Relaxed structures from a DFT study of these cases:
- Pt on Si's site in RuSi (Pm-3m)
- Pt on Ru's site in RuSi (Pm-3m)

They can include metastable forms and reference structures, such as a clean host or a free molecule. Learned potentials proposed many of the starting structures, and made any amorphous part.

A periodic cell (PtRu108Si107), relaxed in r2SCAN:
216
Lattice="8.7415 8.7415 8.7415 -8.7415 8.7415 -8.7415 -8.7415 -8.7415 8.7415" pbc="T T T"
Si -7.285 7.308 -7.285
Ru -5.772 8.686 -5.772
Si -7.285 7.27 -4.357
Si -4.365 7.279 -4.365
Si -4.357 10.198 -4.357
Ru -8.74 2.912 -2.914
Ru -5.829 2.912 -2.914
Ru -8.742 5.823 -2.909
Ru -5.827 5.823 -2.909
Ru -2.914 5.828 -2.914
Ru -5.827 8.741 -2.893
Ru -2.909 8.741 -2.909
Ru -2.909 11.656 -2.909
Si -10.195 1.457 -1.456
Si -7.285 1.457 -1.457
Si -4.374 1.457 -1.456
Si -10.199 4.368 -1.454
Si -7.285 4.368 -1.454
Si -4.37 4.368 -1.454
Si -1.463 4.376 -1.463
Si -7.285 7.286 -1.454
Si -4.374 7.287 -1.457
Si -1.454 7.284 -1.454
Si -4.372 10.198 -1.454
Si -1.454 10.198 -1.454
Si -1.454 13.113 -1.454
Ru -0.055 2.969 -0.055
Ru -11.634 0 0
Ru -8.735 0 0
Ru -5.834 0 0
Ru -2.935 0 0
Ru -11.634 2.914 0
Ru -8.735 2.913 0
Ru -5.834 2.913 0
Ru -2.935 2.914 0
Ru -8.74 5.828 0.001
Ru -5.829 5.828 0.001
Ru -2.919 5.833 0
Ru 0 5.849 0
Ru -5.828 8.742 0.007
Ru -2.914 8.743 0.001
Ru 0 8.748 0
Ru 0 11.649 0
Ru -2.914 11.654 0.001
Ru 0 14.548 0
Si -10.195 -1.456 1.457
Si -7.285 -1.457 1.457
Si -4.374 -1.456 1.457
Si -13.136 1.457 1.457
Si -10.202 1.457 1.457
Si -7.285 1.457 1.457
Si -4.367 1.457 1.457
Si -1.433 1.457 1.457
Pt 1.457 1.457 1.457
Si 1.457 4.347 1.457
Si -10.195 4.37 1.457
Si -7.285 4.371 1.457
Si -4.374 4.37 1.457
Si -1.471 4.385 1.457
Si -7.285 7.284 1.457
Si -4.373 7.287 1.457
Si -1.456 7.288 1.457
Si 1.457 7.281 1.457
Si -4.37 10.198 1.457
Si -1.457 10.198 1.457
Si 1.457 10.198 1.457
Si -1.456 13.109 1.457
Si 1.457 13.116 1.457
Ru -8.74 -2.914 2.912
Ru -5.829 -2.914 2.912
Ru -11.634 0 2.914
Ru -8.735 0 2.913
Ru -5.834 0 2.913
Ru -2.935 0 2.914
Ru -11.634 2.914 2.914
Ru -8.735 2.913 2.913
Ru -5.834 2.913 2.913
Ru -2.935 2.914 2.914
Ru -8.74 5.828 2.912
Ru -5.829 5.828 2.912
Ru -2.919 5.833 2.914
Ru 0 5.849 2.914
Ru 2.914 5.849 2.914
Ru -5.828 8.742 2.907
Ru -2.914 8.743 2.912
Ru 0 8.748 2.913
Ru 2.913 8.748 2.913
Ru 0 11.649 2.913
Ru 2.913 11.649 2.913
Ru -2.914 11.654 2.912
Ru 0 14.548 2.914
Ru 2.914 14.548 2.914
Ru -0.055 -0.055 2.969
Ru -0.055 2.969 2.969
Ru 2.969 2.969 2.969
Si 1.457 1.457 4.347
Si -10.199 -1.454 4.368
Si -7.285 -1.454 4.368
Si -4.37 -1.454 4.368
Si -1.463 -1.463 4.376
Si -10.195 1.457 4.37
Si -7.285 1.457 4.371
Si -4.374 1.457 4.37
Si -1.471 1.457 4.385
Si -10.199 4.368 4.368
Si -7.285 4.368 4.368
Si -4.37 4.368 4.368
Si -1.463 4.376 4.376
Si 1.457 4.385 4.385
Si 4.376 4.376 4.376
Si -7.285 7.286 4.367
Si -4.374 7.287 4.371
Si -1.454 7.284 4.368
Si 1.457 7.288 4.37
Si 4.368 7.284 4.368
Si -4.372 10.198 4.367
Si -1.454 10.198 4.368
Si 1.457 10.198 4.371
Si 4.368 10.198 4.368
Si -1.454 13.113 4.368
Si 1.457 13.109 4.37
Si 4.368 13.113 4.368
Ru -8.742 -2.909 5.823
Ru -5.827 -2.909 5.823
Ru -2.914 -2.914 5.828
Ru -8.74 0.001 5.828
Ru -5.829 0.001 5.828
Ru -2.919 0 5.833
Ru 0 0 5.849
Ru -8.74 2.912 5.828
Ru -5.829 2.912 5.828
Ru -2.919 2.914 5.833
Ru 0 2.914 5.849
Ru 2.914 2.914 5.849
Ru -8.742 5.823 5.823
Ru -5.827 5.823 5.823
Ru -2.914 5.828 5.828
Ru 0 5.833 5.833
Ru 2.914 5.833 5.833
Ru 5.828 5.828 5.828
Ru -5.827 8.741 5.807
Ru -2.909 8.741 5.823
Ru 0.001 8.743 5.828
Ru 2.912 8.743 5.828
Ru 5.823 8.741 5.823
Ru -2.909 11.656 5.823
Ru 5.823 11.656 5.823
Si -7.285 -7.285 7.308
Si -7.285 -4.357 7.27
Si -4.365 -4.365 7.279
Si -7.285 -1.454 7.286
Si -4.374 -1.457 7.287
Si -1.454 -1.454 7.284
Si -7.285 1.457 7.284
Si -4.373 1.457 7.287
Si -1.456 1.457 7.288
Si 1.457 1.457 7.281
Si -7.285 4.367 7.286
Si -4.374 4.371 7.287
Si -1.454 4.368 7.284
Si 1.457 4.37 7.288
Si 4.368 4.368 7.284
Si -7.285 7.27 7.27
Si -4.365 7.279 7.279
Si -1.457 7.287 7.287
Si 1.457 7.287 7.287
Si 4.371 7.287 7.287
Si 7.279 7.279 7.279
Si -4.357 10.198 7.27
Si 7.27 10.198 7.27
Ru -5.772 -5.772 8.686
Ru -5.827 -2.893 8.741
Ru -2.909 -2.909 8.741
Ru -5.828 0.007 8.742
Ru -2.914 0.001 8.743
Ru 0 0 8.748
Ru -5.828 2.907 8.742
Ru -2.914 2.912 8.743
Ru 0 2.913 8.748
Ru 2.913 2.913 8.748
Ru -5.827 5.807 8.741
Ru -2.909 5.823 8.741
Ru 0.001 5.828 8.743
Ru 2.912 5.828 8.743
Ru 5.823 5.823 8.741
Ru -5.772 8.686 8.686
Ru 8.686 8.686 8.686
Si -4.357 -4.357 10.198
Si -4.372 -1.454 10.198
Si -1.454 -1.454 10.198
Si -4.37 1.457 10.198
Si -1.457 1.457 10.198
Si 1.457 1.457 10.198
Si -4.372 4.367 10.198
Si -1.454 4.368 10.198
Si 1.457 4.371 10.198
Si 4.368 4.368 10.198
Si -4.357 7.27 10.198
Si 7.27 7.27 10.198
Ru 0 0 11.649
Ru 0 2.913 11.649
Ru 2.913 2.913 11.649
Ru -2.909 -2.909 11.656
Ru -2.914 0.001 11.654
Ru -2.914 2.912 11.654
Ru -2.909 5.823 11.656
Ru 5.823 5.823 11.656
Si -1.454 -1.454 13.113
Si -1.456 1.457 13.109
Si 1.457 1.457 13.116
Si -1.454 4.368 13.113
Si 1.457 4.37 13.109
Si 4.368 4.368 13.113
Ru 0 0 14.548
Ru 0 2.914 14.548
Ru 2.914 2.914 14.548

A periodic cell (PtRu107Si108), relaxed in r2SCAN:
216
Lattice="8.7415 8.7415 8.7415 -8.7415 8.7415 -8.7415 -8.7415 -8.7415 8.7415" pbc="T T T"
Si -7.242 7.242 -7.242
Ru -8.741 5.832 -5.832
Ru -5.822 5.822 -5.822
Ru -5.832 8.741 -5.832
Si -10.199 4.366 -4.366
Si -7.284 4.366 -4.366
Si -4.371 4.371 -4.371
Si -7.284 7.284 -4.365
Si -4.366 7.284 -4.366
Si -4.366 10.199 -4.366
Ru -11.655 2.914 -2.914
Ru -8.741 2.913 -2.913
Ru -5.828 2.914 -2.914
Ru -2.92 2.92 -2.92
Ru -8.741 5.829 -2.917
Ru -5.828 5.828 -2.913
Ru -2.914 5.828 -2.914
Ru -5.829 8.741 -2.917
Ru -2.913 8.741 -2.913
Ru -2.914 11.655 -2.914
Si -13.106 1.458 -1.458
Si -10.198 1.457 -1.457
Si -7.285 1.457 -1.457
Si -4.377 1.458 -1.458
Si -1.5 1.5 -1.5
Si -10.198 4.371 -1.456
Si -7.285 4.371 -1.456
Si -4.376 4.376 -1.458
Si -1.458 4.377 -1.458
Si -7.284 7.284 -1.456
Si -4.371 7.285 -1.456
Si -1.457 7.285 -1.457
Si -4.371 10.198 -1.456
Si -1.457 10.198 -1.457
Si -1.458 13.106 -1.458
Ru -14.596 0 0
Ru -11.664 0 0
Ru -8.741 0 0
Ru -5.819 0 0
Ru -2.887 0 0
Pt 0 0 0
Ru -11.658 2.913 0
Ru -8.741 2.913 0
Ru -5.825 2.913 0
Ru -2.909 2.909 0
Ru 0 2.887 0
Ru -8.741 5.828 0
Ru -5.828 5.828 0
Ru -2.913 5.825 0
Ru 0 5.819 0
Ru -5.828 8.741 0
Ru -2.913 8.741 0
Ru 0 8.741 0
Ru -2.913 11.658 0
Ru 0 11.664 0
Ru 0 14.596 0
Si -13.106 -1.458 1.458
Si -10.198 -1.457 1.457
Si -7.285 -1.457 1.457
Si -4.377 -1.458 1.458
Si -1.5 -1.5 1.5
Si -13.106 1.458 1.458
Si -10.198 1.457 1.457
Si -7.285 1.457 1.457
Si -4.377 1.458 1.458
Si -1.5 1.5 1.5
Si 1.5 1.5 1.5
Si -10.198 4.371 1.456
Si -7.285 4.371 1.456
Si -4.376 4.376 1.458
Si -1.458 4.377 1.458
Si 1.458 4.377 1.458
Si -7.284 7.284 1.456
Si -4.371 7.285 1.456
Si -1.457 7.285 1.457
Si 1.457 7.285 1.457
Si -4.371 10.198 1.456
Si -1.457 10.198 1.457
Si 1.457 10.198 1.457
Si -1.458 13.106 1.458
Si 1.458 13.106 1.458
Ru -11.655 -2.914 2.914
Ru -8.741 -2.913 2.913
Ru -5.828 -2.914 2.914
Ru -2.92 -2.92 2.92
Ru -11.658 0 2.913
Ru -8.741 0 2.913
Ru -5.825 0 2.913
Ru -2.909 0 2.909
Ru 0 0 2.887
Ru -11.655 2.914 2.914
Ru -8.741 2.913 2.913
Ru -5.828 2.914 2.914
Ru -2.92 2.92 2.92
Ru 0 2.909 2.909
Ru 2.92 2.92 2.92
Ru -8.741 5.829 2.917
Ru -5.828 5.828 2.913
Ru -2.914 5.828 2.914
Ru 0 5.825 2.913
Ru 2.914 5.828 2.914
Ru -5.829 8.741 2.917
Ru -2.913 8.741 2.913
Ru 0 8.741 2.913
Ru 2.913 8.741 2.913
Ru -2.914 11.655 2.914
Ru 0 11.658 2.913
Ru 2.914 11.655 2.914
Si -10.199 -4.366 4.366
Si -7.284 -4.366 4.366
Si -4.371 -4.371 4.371
Si -10.198 -1.456 4.371
Si -7.285 -1.456 4.371
Si -4.376 -1.458 4.376
Si -1.458 -1.458 4.377
Si -10.198 1.456 4.371
Si -7.285 1.456 4.371
Si -4.376 1.458 4.376
Si -1.458 1.458 4.377
Si 1.458 1.458 4.377
Si -10.199 4.366 4.366
Si -7.284 4.366 4.366
Si -4.371 4.371 4.371
Si -1.458 4.376 4.376
Si 1.458 4.376 4.376
Si 4.371 4.371 4.371
Si -7.284 7.284 4.365
Si -4.366 7.284 4.366
Si -1.456 7.285 4.371
Si 1.456 7.285 4.371
Si 4.366 7.284 4.366
Si -4.366 10.199 4.366
Si -1.456 10.198 4.371
Si 1.456 10.198 4.371
Si 4.366 10.199 4.366
Ru -8.741 -5.832 5.832
Ru -5.822 -5.822 5.822
Ru -8.741 -2.917 5.829
Ru -5.828 -2.913 5.828
Ru -2.914 -2.914 5.828
Ru -8.741 0 5.828
Ru -5.828 0 5.828
Ru -2.913 0 5.825
Ru 0 0 5.819
Ru -8.741 2.917 5.829
Ru -5.828 2.913 5.828
Ru -2.914 2.914 5.828
Ru 0 2.913 5.825
Ru 2.914 2.914 5.828
Ru -8.741 5.832 5.832
Ru -5.822 5.822 5.822
Ru -2.913 5.828 5.828
Ru 0 5.828 5.828
Ru 2.913 5.828 5.828
Ru 5.822 5.822 5.822
Ru -5.832 8.741 5.832
Ru -2.917 8.741 5.829
Ru 0 8.741 5.828
Ru 2.917 8.741 5.829
Ru 5.832 8.741 5.832
Si -7.242 -7.242 7.242
Si -7.242 7.242 7.242
Si 7.242 7.242 7.242
Si -7.284 -4.365 7.284
Si -4.366 -4.366 7.284
Si -7.284 -1.456 7.284
Si -4.371 -1.456 7.285
Si -1.457 -1.457 7.285
Si -7.284 1.456 7.284
Si -4.371 1.456 7.285
Si -1.457 1.457 7.285
Si 1.457 1.457 7.285
Si -7.284 4.365 7.284
Si -4.366 4.366 7.284
Si -1.456 4.371 7.285
Si 1.456 4.371 7.285
Si 4.366 4.366 7.284
Si -4.365 7.284 7.284
Si -1.456 7.284 7.284
Si 1.456 7.284 7.284
Si 4.365 7.284 7.284
Ru -5.832 -5.832 8.741
Ru -5.829 -2.917 8.741
Ru -2.913 -2.913 8.741
Ru -5.828 0 8.741
Ru -2.913 0 8.741
Ru 0 0 8.741
Ru -5.829 2.917 8.741
Ru -2.913 2.913 8.741
Ru 0 2.913 8.741
Ru 2.913 2.913 8.741
Ru -5.832 5.832 8.741
Ru -2.917 5.829 8.741
Ru 0 5.828 8.741
Ru 2.917 5.829 8.741
Ru 5.832 5.832 8.741
Si -4.366 -4.366 10.199
Si -4.371 -1.456 10.198
Si -1.457 -1.457 10.198
Si -4.371 1.456 10.198
Si -1.457 1.457 10.198
Si 1.457 1.457 10.198
Si -4.366 4.366 10.199
Si -1.456 4.371 10.198
Si 1.456 4.371 10.198
Si 4.366 4.366 10.199
Ru -2.914 -2.914 11.655
Ru -2.913 0 11.658
Ru 0 0 11.664
Ru -2.914 2.914 11.655
Ru 0 2.913 11.658
Ru 2.914 2.914 11.655
Si -1.458 -1.458 13.106
Si -1.458 1.458 13.106
Si 1.458 1.458 13.106
Ru 0 0 14.596
